Relaxed surfaces of BaCu2Sb2 (P4/nmm)

Miller indices refer to the conventional cell with roughly a = 4.7 Å, c = 10.8 Å. A slab's termination, or an adsorbate's site, needn't be the most stable one. Unless it was free, the lattice is the bulk crystal's, which may come from another functional.

A (112) slab (8 Ba, 16 Cu and 16 Sb atoms), relaxed in r2SCAN:
40
Lattice="6.6406 0 0 0 12.6048 0 0 0 25.6716" pbc="T T F"
Sb 0 10.905 7.95
Sb 1.69 2.587 8.448
Sb 4.951 2.587 8.448
Cu 0 4.477 8.409
Ba 3.32 11.976 8.379
Ba 3.32 5.921 8.645
Cu 1.311 9.045 9.148
Cu 5.33 9.045 9.148
Cu 0 0.628 9.242
Sb 0 6.838 9.231
Cu 3.32 3.045 10.597
Sb 3.32 9.334 10.722
Sb 1.656 1.055 11.34
Sb 4.985 1.055 11.34
Cu 1.56 7.35 11.339
Cu 5.08 7.35 11.339
Ba 0 4.233 11.564
Ba 0 10.534 11.581
Sb 3.32 5.365 12.074
Cu 3.32 11.662 12.053
Cu 0 1.303 13.619
Sb 0 7.6 13.598
Ba 3.32 2.431 14.09
Ba 3.32 8.732 14.107
Cu 1.76 5.615 14.333
Cu 4.881 5.615 14.333
Sb 1.665 11.91 14.331
Sb 4.976 11.91 14.331
Sb 0 3.63 14.949
Cu 0 9.92 15.075
Sb 3.32 6.127 16.441
Cu 3.32 12.337 16.429
Cu 2.01 3.92 16.524
Cu 4.631 3.92 16.524
Ba 0 7.043 17.026
Sb 1.63 10.378 17.223
Sb 5.01 10.378 17.223
Ba 0 0.989 17.293
Cu 3.32 8.487 17.263
Sb 3.32 2.06 17.721

A (111) slab (16 Ba, 32 Cu and 32 Sb atoms), relaxed in r2SCAN:
80
Lattice="11.6975 0 0 -3.7699 12.735 0 0 0 28.486" pbc="T T F"
Sb 3.137 2.863 8.044
Sb 2.293 5.679 8.046
Sb 9.366 6.261 8.344
Sb 7.512 12.586 8.325
Ba -0.414 3.343 8.486
Ba -2.112 9.76 8.621
Cu 1.837 0.813 9.171
Cu 0.086 6.684 9.182
Cu 9.555 0.753 10.003
Cu 3.743 4.576 9.955
Cu 8.401 4.585 10.038
Cu 7.645 7.125 10.036
Cu 6.545 10.903 10.002
Ba 6.046 1.814 10.217
Ba 4.163 8.135 10.202
Cu 1.843 10.932 10.16
Sb 4.177 11.613 10.649
Sb 0.63 8.796 10.735
Sb -0.332 12.074 10.735
Sb 6.044 5.266 10.779
Sb 2.522 2.505 11.058
Sb 1.587 5.634 11.062
Sb 9.595 2.839 11.517
Sb 7.739 9.216 11.506
Ba 0.134 0.025 12.028
Ba -1.768 6.417 12.049
Cu -1.396 9.978 12.099
Cu 0.356 3.564 12.215
Cu 8.415 0.659 12.594
Cu 7.421 3.99 12.64
Cu 5.53 10.39 12.602
Cu 6.507 7.062 12.651
Cu 3.808 1.051 12.927
Cu 1.876 7.564 12.912
Ba 4.115 4.677 13.542
Ba 2.239 11.057 13.488
Sb 4.344 8.23 13.75
Sb 6.24 1.83 13.775
Sb -0.268 8.634 14.195
Sb -1.183 11.717 14.196
Sb 1.571 2.249 14.289
Sb 0.656 5.332 14.291
Sb 7.741 5.736 14.736
Sb 5.846 12.135 14.711
Ba 7.97 9.289 14.944
Ba 9.846 2.909 14.998
Cu 0.35 0.18 15.559
Cu -1.488 6.402 15.574
Cu 5.579 6.903 15.835
Cu 4.665 9.976 15.846
Cu 7.44 0.572 15.892
Cu 6.555 3.576 15.884
Cu 0.032 10.402 16.271
Cu 1.784 3.988 16.387
Ba 2.156 7.549 16.437
Ba 4.023 1.205 16.458
Sb 4.346 4.749 16.98
Sb 2.49 11.127 16.969
Sb -1.2 8.332 17.424
Sb -2.134 11.461 17.428
Sb 6.041 8.7 17.707
Sb 0.72 1.892 17.751
Sb 7.908 2.352 17.837
Sb -0.242 5.17 17.751
Cu 10.243 3.034 18.326
Ba 7.923 5.831 18.284
Ba 6.04 12.151 18.269
Cu 4.44 6.841 18.45
Cu 3.684 9.38 18.448
Cu 6.3 0.478 18.483
Cu 5.54 3.063 18.484
Cu 8.343 9.39 18.531
Cu 2.321 0.417 19.315
Cu 0.302 7.282 19.304
Ba 2.5 4.206 19.865
Ba 0.802 10.622 20
Sb 2.72 7.705 20.142
Sb 4.573 1.38 20.161
Sb -1.906 8.287 20.44
Sb -2.749 11.103 20.442

A (100) slab (6 Ba, 12 Cu and 12 Sb atoms), relaxed in r2SCAN:
30
Lattice="4.6956 0 0 0 10.7136 0 0 0 27.5391" pbc="T T F"
Sb 1.174 5.439 7.706
Sb 3.522 9.454 7.823
Ba 3.522 2.601 7.868
Cu 3.522 6.773 7.99
Cu 1.174 10.518 8.298
Cu 1.174 4.081 10.062
Sb 3.522 5.342 10.201
Ba 1.174 8.067 10.238
Cu 3.522 10.701 10.191
Sb 1.174 1.424 10.293
Sb 1.174 5.33 12.508
Cu 1.174 0.021 12.622
Ba 3.522 2.605 12.64
Cu 3.522 6.688 12.627
Sb 3.522 9.374 12.578
Cu 1.174 4.025 14.912
Ba 1.174 8.108 14.899
Cu 3.522 10.692 14.918
Sb 1.174 1.339 14.962
Sb 3.522 5.384 15.031
Sb 3.522 9.29 17.247
Cu 1.174 0.012 17.348
Ba 3.522 2.647 17.301
Sb 1.174 5.372 17.338
Cu 3.522 6.632 17.477
Cu 3.522 0.195 19.241
Cu 1.174 3.941 19.549
Sb 1.174 1.26 19.716
Ba 1.174 8.112 19.671
Sb 3.522 5.275 19.833

A (110) slab (8 Ba, 16 Cu and 16 Sb atoms), relaxed in r2SCAN:
40
Lattice="6.6406 0 0 0 10.7136 0 0 0 29.0813" pbc="T T F"
Ba 0 8.244 7.997
Sb 3.32 9.518 7.988
Cu 3.32 7.035 8.492
Sb 1.658 5.298 9.433
Sb 4.983 5.298 9.433
Cu 2.02 10.431 10.022
Cu 4.621 10.431 10.022
Ba 0 2.549 11.046
Cu 0 6.627 11.12
Cu 3.32 4.119 11.153
Sb 0 9.362 11.245
Sb 3.32 1.513 11.352
Ba 3.32 7.969 11.422
Cu 1.706 0.03 12.829
Cu 4.935 0.03 12.829
Sb 1.64 5.343 12.855
Sb 5 5.343 12.855
Sb 0 1.319 14.48
Cu 0 3.974 14.458
Ba 0 8.117 14.504
Ba 3.32 2.597 14.578
Cu 3.32 6.74 14.623
Sb 3.32 9.395 14.601
Sb 1.68 5.371 16.226
Sb 4.961 5.371 16.226
Cu 1.615 10.684 16.253
Cu 5.026 10.684 16.253
Ba 0 2.745 17.66
Sb 0 9.201 17.729
Sb 3.32 1.351 17.836
Cu 0 6.595 17.928
Cu 3.32 4.086 17.961
Ba 3.32 8.164 18.036
Cu 1.3 0.282 19.059
Cu 5.34 0.282 19.059
Sb 1.662 5.416 19.648
Sb 4.978 5.416 19.648
Cu 0 3.678 20.589
Sb 0 1.195 21.094
Ba 3.32 2.47 21.084
